Relaxed crystal structures

Ti2Pt3Ag (P4/mmm), relaxed in r2SCAN:
{"group": "P4/mmm", "cell": {"a": 3.333, "c": 8.553}, "sites": [["Ti", "2g", 0, 0, 0.1722], ["Pt", "1c", 0.5, 0.5, 0], ["Pt", "2h", 0.5, 0.5, 0.3208], ["Ag", "1b", 0, 0, 0.5]]}

Ti2Pt3Ag (Pmma), relaxed in r2SCAN:
{"group": "Pmma", "cell": {"a": 4.637, "b": 8.545, "c": 4.77}, "sites": [["Ag", "2e", 0.25, 0, 0.2953], ["Ti", "4k", 0.25, 0.3268, 0.2767], ["Pt", "2f", 0.25, 0.5, 0.804], ["Pt", "4k", 0.25, 0.1773, 0.7924]]}

Ti2Pt3Ag (P4/mmm), relaxed in r2SCAN:
{"group": "P4/mmm", "cell": {"a": 3.965, "c": 59.399}, "sites": [["Pt", "2f", 0, 0.5, 0], ["Ti", "2g", 0, 0, 0.0325], ["Ti", "2h", 0.5, 0.5, 0.0328], ["Pt", "4i", 0, 0.5, 0.0652], ["Ti", "2g", 0, 0, 0.0984], ["Pt", "2h", 0.5, 0.5, 0.0984], ["Pt", "4i", 0, 0.5, 0.1319], ["Ti", "2g", 0, 0, 0.1641], ["Ti", "2h", 0.5, 0.5, 0.1641], ["Pt", "4i", 0, 0.5, 0.1962], ["Ti", "2g", 0, 0, 0.2299], ["Pt", "2h", 0.5, 0.5, 0.2297], ["Pt", "4i", 0, 0.5, 0.263], ["Ti", "2g", 0, 0, 0.2957], ["Ti", "2h", 0.5, 0.5, 0.2954], ["Pt", "4i", 0, 0.5, 0.3281], ["Ti", "2g", 0, 0, 0.3609], ["Ti", "2h", 0.5, 0.5, 0.361], ["Pt", "4i", 0, 0.5, 0.3916], ["Ag", "2g", 0, 0, 0.4279], ["Ag", "2h", 0.5, 0.5, 0.4279], ["Ag", "4i", 0, 0.5, 0.4638], ["Ag", "1b", 0, 0, 0.5], ["Ag", "1d", 0.5, 0.5, 0.5]]}

Ti2Pt3Ag (Pbcm), relaxed in r2SCAN:
{"group": "Pbcm", "cell": {"a": 25.061, "b": 5.476, "c": 8.288}, "sites": [["Pt", "4c", 0.9966, 0.25, 0], ["Ti", "4d", 0.0454, 0.0441, 0.25], ["Pt", "4d", 0.0643, 0.5404, 0.25], ["Pt", "4c", 0.109, 0.25, 0], ["Ti", "4c", 0.8909, 0.25, 0], ["Ti", "4d", 0.1716, 0.4564, 0.25], ["Pt", "4d", 0.1537, 0.9591, 0.25], ["Pt", "4c", 0.2213, 0.25, 0], ["Pt", "4c", 0.7845, 0.25, 0], ["Ti", "4d", 0.264, 0.955, 0.25], ["Pt", "4d", 0.2801, 0.47, 0.25], ["Ti", "4c", 0.3246, 0.25, 0], ["Pt", "4c", 0.668, 0.25, 0], ["Ti", "4d", 0.3825, 0.5695, 0.25], ["Pt", "4d", 0.3702, 0.0693, 0.25], ["Ag", "4c", 0.4398, 0.25, 0], ["Ag", "4c", 0.5552, 0.25, 0], ["Ag", "4d", 0.4968, 0.0047, 0.25]]}

Ti2Pt3Ag (Pbcm), relaxed in r2SCAN:
{"group": "Pbcm", "cell": {"a": 51.929, "b": 4.752, "c": 4.63}, "sites": [["Pt", "4d", 0.0154, 0.038, 0.25], ["Ti", "4d", 0.0386, 0.5263, 0.25], ["Pt", "4d", 0.0682, 0.0519, 0.25], ["Ti", "4d", 0.0979, 0.5263, 0.25], ["Pt", "4d", 0.1211, 0.0381, 0.25], ["Pt", "4d", 0.1519, 0.538, 0.25], ["Ti", "4d", 0.1751, 0.0262, 0.25], ["Pt", "4d", 0.2048, 0.5517, 0.25], ["Ti", "4d", 0.2344, 0.0263, 0.25], ["Pt", "4d", 0.2576, 0.5379, 0.25], ["Pt", "4d", 0.2884, 0.0384, 0.25], ["Ti", "4d", 0.3115, 0.5272, 0.25], ["Pt", "4d", 0.3413, 0.0537, 0.25], ["Ti", "4d", 0.3704, 0.5222, 0.25], ["Pt", "4d", 0.3943, 0.0351, 0.25], ["Ag", "4d", 0.4257, 0.5446, 0.25], ["Ag", "4d", 0.4548, 0.0498, 0.25], ["Ag", "4d", 0.4853, 0.5531, 0.25]]}

Ti2Pt3Ag (Pmmm), relaxed in r2SCAN:
{"group": "Pmmm", "cell": {"a": 2.858, "b": 3.747, "c": 114.099}, "sites": [["Pt", "1a", 0, 0, 0], ["Ti", "2t", 0.5, 0.5, 0.0136], ["Pt", "2q", 0, 0, 0.0245], ["Pt", "2t", 0.5, 0.5, 0.0385], ["Ti", "2q", 0, 0, 0.0495], ["Pt", "2t", 0.5, 0.5, 0.063], ["Ti", "2q", 0, 0, 0.0766], ["Pt", "2t", 0.5, 0.5, 0.0876], ["Pt", "2q", 0, 0, 0.1015], ["Ti", "2t", 0.5, 0.5, 0.1125], ["Pt", "2q", 0, 0, 0.1261], ["Ti", "2t", 0.5, 0.5, 0.1396], ["Pt", "2q", 0, 0, 0.1506], ["Pt", "2t", 0.5, 0.5, 0.1645], ["Ti", "2q", 0, 0, 0.1755], ["Pt", "2t", 0.5, 0.5, 0.1891], ["Ti", "2q", 0, 0, 0.2027], ["Pt", "2t", 0.5, 0.5, 0.2136], ["Pt", "2q", 0, 0, 0.2276], ["Ti", "2t", 0.5, 0.5, 0.2385], ["Pt", "2q", 0, 0, 0.2521], ["Ti", "2t", 0.5, 0.5, 0.2657], ["Pt", "2q", 0, 0, 0.2766], ["Pt", "2t", 0.5, 0.5, 0.2906], ["Ti", "2q", 0, 0, 0.3016], ["Pt", "2t", 0.5, 0.5, 0.3151], ["Ti", "2q", 0, 0, 0.3287], ["Pt", "2t", 0.5, 0.5, 0.3397], ["Pt", "2q", 0, 0, 0.3536], ["Ti", "2t", 0.5, 0.5, 0.3645], ["Pt", "2q", 0, 0, 0.3782], ["Ti", "2t", 0.5, 0.5, 0.3915], ["Pt", "2q", 0, 0, 0.4028], ["Ag", "2t", 0.5, 0.5, 0.4171], ["Ag", "2q", 0, 0, 0.4306], ["Ag", "2t", 0.5, 0.5, 0.4445], ["Ag", "2q", 0, 0, 0.4583], ["Ag", "2t", 0.5, 0.5, 0.4723], ["Ag", "2q", 0, 0, 0.4861], ["Ag", "1h", 0.5, 0.5, 0.5]]}

Ti2Pt3Ag (Pmc21), relaxed in r2SCAN:
{"group": "Pmc2_1", "cell": {"a": 4.661, "b": 8.593, "c": 4.73}, "sites": [["Pt", "2a", 0, 0.0997, 0.04], ["Pt", "2b", 0.5, 0.0847, 0.4707], ["Ti", "2a", 0, 0.2316, 0.5315], ["Ti", "2b", 0.5, 0.244, 0.9938], ["Ag", "2a", 0, 0.4224, 0.0488], ["Pt", "2b", 0.5, 0.4007, 0.4948]]}

Ti2Pt3Ag (Pma2), relaxed in r2SCAN:
{"group": "Pma2", "cell": {"a": 4.683, "b": 4.735, "c": 8.559}, "sites": [["Pt", "2c", 0.25, 0.2826, 0.092], ["Ti", "2c", 0.25, 0.7717, 0.2262], ["Ag", "2c", 0.25, 0.2787, 0.4132], ["Pt", "2c", 0.25, 0.7812, 0.5884], ["Ti", "2c", 0.25, 0.2677, 0.7516], ["Pt", "2c", 0.25, 0.7843, 0.9069]]}

Ti2Pt3Ag (Pmm2), relaxed in r2SCAN:
{"group": "Pmm2", "cell": {"a": 51.969, "b": 4.639, "c": 4.744}, "sites": [["Pt", "1a", 0, 0, 0.052], ["Pt", "1b", 0, 0.5, 0.4491], ["Ti", "2e", 0.0297, 0, 0.5265], ["Ti", "2f", 0.0297, 0.5, 0.9745], ["Pt", "2e", 0.0528, 0, 0.0379], ["Pt", "2f", 0.0528, 0.5, 0.4631], ["Pt", "2e", 0.0836, 0, 0.5379], ["Pt", "2f", 0.0836, 0.5, 0.9631], ["Ti", "2e", 0.1067, 0, 0.0264], ["Ti", "2f", 0.1067, 0.5, 0.4745], ["Pt", "2e", 0.1364, 0, 0.5517], ["Pt", "2f", 0.1364, 0.5, 0.949], ["Ti", "2e", 0.166, 0, 0.0264], ["Ti", "2f", 0.1661, 0.5, 0.4746], ["Pt", "2e", 0.1892, 0, 0.538], ["Pt", "2f", 0.1892, 0.5, 0.963], ["Pt", "2e", 0.2199, 0, 0.0382], ["Pt", "2f", 0.22, 0.5, 0.4633], ["Ti", "2e", 0.2432, 0, 0.5265], ["Ti", "2f", 0.2431, 0.5, 0.9747], ["Pt", "2e", 0.2727, 0, 0.0515], ["Pt", "2f", 0.2728, 0.5, 0.4477], ["Ti", "2e", 0.3026, 0, 0.5244], ["Ti", "2f", 0.3024, 0.5, 0.9717], ["Pt", "2e", 0.3255, 0, 0.0347], ["Pt", "2f", 0.3255, 0.5, 0.4619], ["Pt", "2e", 0.3576, 0, 0.5331], ["Pt", "2f", 0.3547, 0.5, 0.9573], ["Ti", "2e", 0.3798, 0, 0.0239], ["Ti", "2f", 0.38, 0.5, 0.4798], ["Ag", "2e", 0.412, 0, 0.5485], ["Pt", "2f", 0.4072, 0.5, 0.9794], ["Ag", "2e", 0.4399, 0, 0.0513], ["Ag", "2f", 0.44, 0.5, 0.4617], ["Ag", "2e", 0.4702, 0, 0.5564], ["Ag", "2f", 0.4692, 0.5, 0.958], ["Ag", "1c", 0.5, 0, 0.0577], ["Ag", "1d", 0.5, 0.5, 0.455]]}

Ti2Pt3Ag (C2/m), relaxed in r2SCAN:
{"group": "C2/m", "cell": {"a": 52.156, "b": 4.653, "c": 4.731, "beta": 95.06}, "sites": [["Ti", "4i", 0.0746, 0, 0.3137], ["Ti", "4i", 0.152, 0, 0.8818], ["Ti", "4i", 0.2114, 0, 0.937], ["Ti", "4i", 0.2886, 0, 0.5123], ["Ti", "4i", 0.3479, 0, 0.5685], ["Ti", "4i", 0.4255, 0, 0.1566], ["Pt", "4i", 0.097, 0, 0.8221], ["Pt", "4i", 0.129, 0, 0.3502], ["Pt", "4i", 0.1818, 0, 0.3833], ["Pt", "4i", 0.2346, 0, 0.4486], ["Pt", "4i", 0.2654, 0, 0.9788], ["Pt", "4i", 0.3182, 0, 0.0144], ["Pt", "4i", 0.3709, 0, 0.0833], ["Pt", "4i", 0.4002, 0, 0.6088], ["Pt", "4i", 0.4527, 0, 0.6967], ["Ag", "4i", 0.0152, 0, 0.2619], ["Ag", "4i", 0.0429, 0, 0.7848], ["Ag", "4i", 0.4857, 0, 0.234]]}
